Relaxed structures from a DFT study of these cases:
- Br in place of one Zr atom 4.3 Å below the Si-terminated ZrSi2(021) surface; axes c < a < b
- Br in place of one Zr atom 4.6 Å below the Si-terminated ZrSi2(021) surface; axes c < a < b

They can include metastable forms, forms that only their symmetry keeps from distorting, and reference structures, such as a clean host or a free molecule. Many lattices were held, and may come from another functional. Learned potentials proposed many of the starting structures, and made any amorphous part.

A slab (1 Br, 32 Si and 15 Zr atoms), relaxed in rev-vdW-DF2 with the first 16 atoms held:
48
Lattice="8.4584 0 0 -1.6152 7.2137 0 0 0 25.7" pbc="T T F"
Si 7.926 1.775 5.5
Si 7.119 5.381 5.5
Si 4.59 1.028 5.852
Si 3.782 4.634 5.852
Zr 1.922 0.43 6.544
Zr 1.115 4.037 6.544
Zr 6.049 3.248 6.8
Zr 5.241 6.855 6.8
Si 3.381 2.651 7.493
Si 2.574 6.258 7.493
Si 0.045 1.904 7.844
Si -0.763 5.511 7.844
Si 6.331 1.417 8.789
Si 5.524 5.024 8.789
Si 2.995 0.67 9.141
Si 2.187 4.277 9.141
Zr 0.325 0.069 9.833
Zr -0.489 3.682 9.833
Zr 4.458 2.893 10.148
Zr 3.653 6.5 10.146
Si 1.788 2.296 10.775
Si 0.984 5.903 10.804
Si 6.913 1.55 11.145
Si 6.096 5.154 11.149
Si 4.756 1.056 12.12
Si 3.94 4.684 12.125
Si 1.398 0.308 12.429
Si 0.584 3.927 12.431
Zr 5.582 6.944 13.135
Zr 6.378 3.314 13.154
Zr 2.86 2.54 13.368
Zr 2.05 6.142 13.456
Si 0.25 1.953 14.132
Si -0.599 5.551 14.072
Si 5.254 1.167 14.464
Si 4.478 4.805 14.471
Si 3.001 0.814 15.437
Si 2.246 4.158 15.425
Si 6.634 7.102 15.74
Si 7.416 3.624 15.763
Zr 4.694 2.963 16.406
Zr 3.907 6.55 16.408
Zr 0.517 5.8 16.751
Si 7.134 1.592 17.027
Si 6.319 5.223 17.289
Si 3.328 0.886 17.725
Si 2.572 4.234 17.705
Br 8.019 1.777 19.108

A slab (1 Br, 32 Si and 15 Zr atoms), relaxed in rev-vdW-DF2 with the first 16 atoms held:
48
Lattice="8.4584 0 0 -1.6152 7.2137 0 0 0 25.7" pbc="T T F"
Si 7.926 1.775 5.5
Si 7.119 5.381 5.5
Si 4.59 1.028 5.852
Si 3.782 4.634 5.852
Zr 1.922 0.43 6.544
Zr 1.115 4.037 6.544
Zr 6.049 3.248 6.8
Zr 5.241 6.855 6.8
Si 3.381 2.651 7.493
Si 2.574 6.258 7.493
Si 0.045 1.904 7.844
Si -0.763 5.511 7.844
Si 6.331 1.417 8.789
Si 5.524 5.024 8.789
Si 2.995 0.67 9.141
Si 2.187 4.277 9.141
Zr 0.305 0.067 9.847
Zr -0.514 3.671 9.858
Zr 4.465 2.896 10.127
Zr 3.645 6.5 10.175
Si 1.783 2.3 10.566
Si 1.016 5.909 10.753
Si 6.837 1.515 11.177
Si 6.016 5.149 11.167
Si 4.66 1.113 12.18
Si 3.878 4.582 12.193
Si 0.319 4.163 12.444
Si -0.379 7.162 12.434
Br 1.933 2.296 13.127
Zr 6.277 3.307 13.186
Zr 5.463 6.894 13.213
Zr 1.99 6.128 13.461
Si -0.737 5.521 14.267
Si 5.191 1.189 14.532
Si -0.245 1.833 14.531
Si 4.422 4.752 14.548
Si 3.077 0.735 15.488
Si 2.293 4.246 15.466
Si 7.263 3.594 16.011
Si 6.5 7.058 16.021
Zr 3.781 6.522 16.531
Zr 4.568 2.926 16.566
Zr 1.165 2.156 16.848
Zr 0.387 5.76 16.761
Si 6.986 1.556 17.42
Si 6.172 5.164 17.55
Si 3.353 0.71 17.832
Si 2.524 4.396 17.819

A slab (1 Br, 32 Si and 15 Zr atoms), relaxed in rev-vdW-DF2 with the first 16 atoms held:
48
Lattice="8.4584 0 0 -1.6152 7.2137 0 0 0 25.7" pbc="T T F"
Si 7.926 1.775 5.5
Si 7.119 5.381 5.5
Si 4.59 1.028 5.852
Si 3.782 4.634 5.852
Zr 1.922 0.43 6.544
Zr 1.115 4.037 6.544
Zr 6.049 3.248 6.8
Zr 5.241 6.855 6.8
Si 3.381 2.651 7.493
Si 2.574 6.258 7.493
Si 0.045 1.904 7.844
Si -0.763 5.511 7.844
Si 6.331 1.417 8.789
Si 5.524 5.024 8.789
Si 2.995 0.67 9.141
Si 2.187 4.277 9.141
Zr 0.32 0.089 9.851
Zr -0.493 3.656 9.855
Zr 4.465 2.909 10.118
Zr 3.658 6.492 10.171
Si 1.829 2.302 10.752
Si 1.016 5.902 10.757
Si 6.033 5.154 11.145
Si 6.809 1.514 11.179
Si 4.474 1.126 12.059
Si 3.876 4.545 12.207
Si 1.399 0.159 12.407
Si 0.52 4.058 12.409
Zr 6.339 3.342 13.144
Zr 5.545 6.898 13.176
Zr 2.088 6.143 13.43
Br 1.662 2.296 13.917
Si -0.575 5.544 14.131
Si 5.042 1.23 14.312
Si 4.567 4.791 14.513
Si 7.244 1.607 15.116
Si 2.527 4.37 15.517
Si 3.223 0.687 15.556
Si 7.432 3.761 15.992
Si 6.76 6.989 16.003
Zr 4.785 2.932 16.519
Zr 4.003 6.634 16.487
Zr 1.33 2.212 16.69
Zr 0.6 5.769 16.736
Si 7.192 1.592 17.581
Si 6.322 5.211 17.588
Si 2.736 4.403 17.847
Si 3.522 0.786 17.865

A slab (1 Br, 32 Si and 15 Zr atoms), relaxed in rev-vdW-DF2 with the first 16 atoms held:
48
Lattice="8.4584 0 0 -1.6152 7.2137 0 0 0 25.7" pbc="T T F"
Si 7.926 1.775 5.5
Si 7.119 5.381 5.5
Si 4.59 1.028 5.852
Si 3.782 4.634 5.852
Zr 1.922 0.43 6.544
Zr 1.115 4.037 6.544
Zr 6.049 3.248 6.8
Zr 5.241 6.855 6.8
Si 3.381 2.651 7.493
Si 2.574 6.258 7.493
Si 0.045 1.904 7.844
Si -0.763 5.511 7.844
Si 6.331 1.417 8.789
Si 5.524 5.024 8.789
Si 2.995 0.67 9.141
Si 2.187 4.277 9.141
Zr 0.272 0.064 9.836
Zr -0.494 3.676 9.818
Zr 4.466 2.888 10.126
Zr 3.635 6.501 10.13
Si 1.789 2.285 10.763
Si 0.966 5.909 10.752
Si 6.872 1.632 11.213
Si 6.107 5.064 11.207
Si 4.732 1.086 12.119
Si 3.943 4.644 12.116
Si 0.59 3.921 12.315
Si 1.354 0.297 12.361
Zr 5.499 6.912 13.108
Zr 2.778 2.534 13.406
Zr 1.982 6.107 13.37
Si 0.245 1.748 14.128
Br 6.761 3.436 14.153
Si -0.633 5.757 14.174
Si 5.169 1.153 14.435
Si 4.34 4.767 14.441
Si 3.042 0.661 15.401
Si 2.197 4.304 15.411
Si 6.519 7.147 15.841
Zr 4.628 2.928 16.435
Zr 3.795 6.53 16.451
Zr 1.226 2.151 16.731
Zr 0.397 5.797 16.77
Si 7.334 3.543 17.056
Si 6.981 1.327 17.526
Si 6.071 5.404 17.552
Si 3.378 0.772 17.744
Si 2.624 4.355 17.735

A slab (1 Br, 32 Si and 15 Zr atoms), relaxed in rev-vdW-DF2 with the first 16 atoms held:
48
Lattice="8.4584 0 0 -1.6152 7.2137 0 0 0 25.7" pbc="T T F"
Si 7.926 1.775 5.5
Si 7.119 5.381 5.5
Si 4.59 1.028 5.852
Si 3.782 4.634 5.852
Zr 1.922 0.43 6.544
Zr 1.115 4.037 6.544
Zr 6.049 3.248 6.8
Zr 5.241 6.855 6.8
Si 3.381 2.651 7.493
Si 2.574 6.258 7.493
Si 0.045 1.904 7.844
Si -0.763 5.511 7.844
Si 6.331 1.417 8.789
Si 5.524 5.024 8.789
Si 2.995 0.67 9.141
Si 2.187 4.277 9.141
Zr 0.269 0.047 9.839
Zr -0.476 3.664 9.809
Zr 4.477 2.882 10.15
Zr 3.629 6.518 10.177
Si 1.824 2.281 10.752
Si 0.97 5.885 10.79
Si 6.032 5.066 11.126
Si 6.931 1.65 11.232
Si 1.434 0.329 12.25
Si 3.936 4.648 12.151
Si 4.885 1.147 12.29
Si 0.676 3.857 12.315
Zr 5.579 6.908 13.194
Zr 2.824 2.52 13.444
Zr 2.058 6.179 13.396
Br 7.018 4.506 13.701
Si 0.019 2.044 14.069
Si 4.375 4.714 14.505
Si 1.316 0.046 14.562
Si 5.681 1.461 14.619
Si 2.193 4.321 15.406
Si 3.442 0.752 15.478
Si 6.398 7.041 16.155
Si 7.314 3.356 16.291
Zr 3.802 6.47 16.532
Zr 1.222 2.096 16.599
Zr 4.599 2.937 16.607
Zr 0.404 5.785 16.769
Si 6.208 5.082 17.504
Si 7.064 1.415 17.663
Si 3.337 0.725 17.82
Si 2.487 4.31 17.763
